Relaxed structures: P2/c ZnWO4(010) on P-3m1 La2O3(0001)

3 cells of ZnWO4(010) on 5 of La2O3(0001), with [10-1] along [1-100]; the film is strained by +1.6% and −4.3% in the plane and +2.4% along its normal. The learned potential PET-MAD placed the film on the substrate, for up to three pairs of terminations. DFT then relaxed up to 6 Å on each side of the interface, with the rest of the substrate held and the rest of the film rigid, and the same atoms of each slab alone.

The strained slab of P2/c ZnWO4(010) alone (96 O, 24 W and 24 Zn atoms), relaxed in r2SCAN+rVV10:
144
Lattice="0 6.7967 0 -9.8102 -3.3984 0 0 0 35.84" pbc="T T F"
O -9.606 -0.359 6.987
O -3.066 -0.359 6.987
O -5.875 0.015 6.987
O -6.336 3.039 6.987
O -9.145 3.414 6.987
O -2.605 3.414 6.987
Zn -7.74 -0.172 7.578
Zn -1.2 -0.172 7.578
Zn -4.47 3.227 7.578
W -4.471 -0.172 8.062
W -7.741 3.226 8.062
W -1.2 3.227 8.062
O -7.469 -1.787 8.618
O -8.013 1.443 8.618
O -1.472 1.443 8.618
O -4.199 1.612 8.618
O -4.743 4.841 8.618
O -0.929 5.01 8.618
O -9.671 -0.261 9.775
O -3.131 -0.261 9.775
O -5.81 -0.082 9.774
O -6.401 3.137 9.775
O -9.081 3.317 9.774
O -2.541 3.317 9.774
W -6.106 -1.871 10.287
W -9.376 1.528 10.286
W -2.836 1.528 10.286
Zn -9.376 -1.871 10.977
Zn -6.106 1.527 10.977
Zn -2.836 4.926 10.977
O -7.469 -1.552 11.394
O -8.013 1.21 11.393
O -1.473 1.21 11.393
O -4.199 1.846 11.394
O -4.743 4.609 11.393
O -0.929 5.245 11.394
O -9.661 -0.485 12.808
O -3.121 -0.485 12.808
O -5.823 0.143 12.806
O -6.391 2.913 12.808
O -9.094 3.542 12.806
O -2.553 3.542 12.806
Zn -7.742 -0.176 13.191
Zn -1.202 -0.176 13.191
Zn -4.472 3.223 13.191
W -4.474 -0.173 13.936
W -7.744 3.225 13.936
W -1.204 3.225 13.936
O -7.439 -1.767 14.418
O -8.052 1.422 14.412
O -1.511 1.422 14.412
O -4.169 1.631 14.418
O -4.782 4.82 14.412
O -0.899 5.029 14.418
O -9.685 -0.276 15.604
O -3.145 -0.276 15.604
O -5.803 -0.067 15.6
O -6.415 3.122 15.604
O -9.073 3.331 15.6
O -2.532 3.331 15.6
W -6.109 -1.872 16.082
W -9.379 1.526 16.082
W -2.839 1.526 16.082
Zn -9.377 -1.874 16.826
Zn -6.107 1.525 16.826
Zn -2.837 4.923 16.826
O -7.459 -1.555 17.212
O -8.026 1.212 17.208
O -1.486 1.212 17.208
O -4.189 1.844 17.212
O -4.756 4.61 17.208
O -0.919 5.242 17.212
O -9.661 -0.485 18.633
O -3.121 -0.485 18.633
O -5.823 0.143 18.63
O -6.391 2.913 18.633
O -9.094 3.542 18.63
O -2.553 3.542 18.63
Zn -7.742 -0.176 19.016
Zn -1.202 -0.176 19.016
Zn -4.472 3.223 19.016
W -4.474 -0.173 19.761
W -7.744 3.225 19.761
W -1.204 3.225 19.761
O -7.439 -1.767 20.243
O -8.052 1.422 20.237
O -1.511 1.422 20.237
O -4.169 1.631 20.243
O -4.782 4.82 20.237
O -0.899 5.029 20.243
O -9.685 -0.276 21.428
O -3.145 -0.276 21.428
O -5.803 -0.067 21.424
O -6.415 3.122 21.428
O -9.073 3.331 21.424
O -2.532 3.331 21.424
W -6.109 -1.872 21.906
W -9.379 1.526 21.906
W -2.839 1.526 21.906
Zn -9.377 -1.874 22.651
Zn -6.107 1.525 22.651
Zn -2.837 4.923 22.651
O -7.459 -1.555 23.036
O -8.026 1.212 23.032
O -1.486 1.212 23.032
O -4.189 1.844 23.036
O -4.756 4.61 23.032
O -0.919 5.242 23.036
O -9.648 -0.493 24.448
O -3.107 -0.493 24.448
O -5.834 0.148 24.448
O -6.377 2.905 24.448
O -9.104 3.546 24.448
O -2.564 3.546 24.448
Zn -7.741 -0.177 24.867
Zn -1.2 -0.177 24.867
Zn -4.471 3.222 24.867
W -4.471 -0.174 25.553
W -7.741 3.224 25.553
W -1.201 3.224 25.553
O -7.451 -1.784 26.067
O -8.035 1.437 26.062
O -1.495 1.437 26.062
O -4.181 1.614 26.067
O -4.765 4.835 26.062
O -0.911 5.012 26.067
O -9.645 -0.256 27.228
O -3.105 -0.256 27.228
O -5.838 -0.088 27.227
O -6.375 3.142 27.228
O -9.108 3.31 27.227
O -2.568 3.31 27.227
W -6.107 -1.872 27.785
W -9.377 1.527 27.785
W -2.837 1.527 27.785
Zn -9.377 -1.873 28.263
Zn -6.107 1.526 28.263
Zn -2.837 4.924 28.263
O -7.516 -1.689 28.855
O -7.967 1.345 28.853
O -1.427 1.345 28.853
O -4.245 1.709 28.855
O -4.697 4.744 28.853
O -0.975 5.108 28.855
